Relaxed crystal structures

LuAsSe (P4/nmm), relaxed in r2SCAN:
{"group": "P4/nmm", "origin": 2, "cell": {"a": 3.837, "c": 8.591}, "sites": [["Lu", "2c", 0.25, 0.25, 0.277], ["As", "2a", 0.75, 0.25, 0], ["Se", "2c", 0.25, 0.25, 0.6243]]}

PuAsSe (P4/nmm), relaxed in r2SCAN:
{"group": "P4/nmm", "origin": 2, "cell": {"a": 3.995, "c": 8.666}, "sites": [["Pu", "2c", 0.25, 0.25, 0.2763], ["As", "2a", 0.75, 0.25, 0], ["Se", "2c", 0.25, 0.25, 0.6345]]}

NpAsSe (P21/m), relaxed in r2SCAN:
{"group": "P2_1/m", "cell": {"a": 4.043, "b": 4.006, "c": 8.764, "beta": 90.87}, "sites": [["Np", "2e", 0.2379, 0.25, 0.2767], ["As", "2e", 0.7039, 0.25, 0.0063], ["Se", "2e", 0.2556, 0.25, 0.6294]]}

GdAsSe (P4/nmm), relaxed in r2SCAN:
{"group": "P4/nmm", "origin": 2, "cell": {"a": 3.931, "c": 8.846}, "sites": [["Gd", "2c", 0.25, 0.25, 0.2784], ["As", "2a", 0.75, 0.25, 0], ["Se", "2c", 0.25, 0.25, 0.6257]]}

CeAsSe (P4/nmm), relaxed in r2SCAN:
{"group": "P4/nmm", "origin": 2, "cell": {"a": 4.048, "c": 8.835}, "sites": [["Ce", "2c", 0.25, 0.25, 0.2758], ["As", "2a", 0.75, 0.25, 0], ["Se", "2c", 0.25, 0.25, 0.6299]]}

YAsSe (P4/nmm), relaxed in r2SCAN:
{"group": "P4/nmm", "origin": 2, "cell": {"a": 3.901, "c": 8.782}, "sites": [["Y", "2c", 0.25, 0.25, 0.2784], ["As", "2a", 0.75, 0.25, 0], ["Se", "2c", 0.25, 0.25, 0.6251]]}

PuAsSe (P4/nmm), relaxed in PBEsol:
{"group": "P4/nmm", "origin": 2, "cell": {"a": 3.923, "c": 8.212}, "sites": [["Pu", "2c", 0.25, 0.25, 0.28], ["As", "2a", 0.75, 0.25, 0], ["Se", "2c", 0.25, 0.25, 0.639]]}
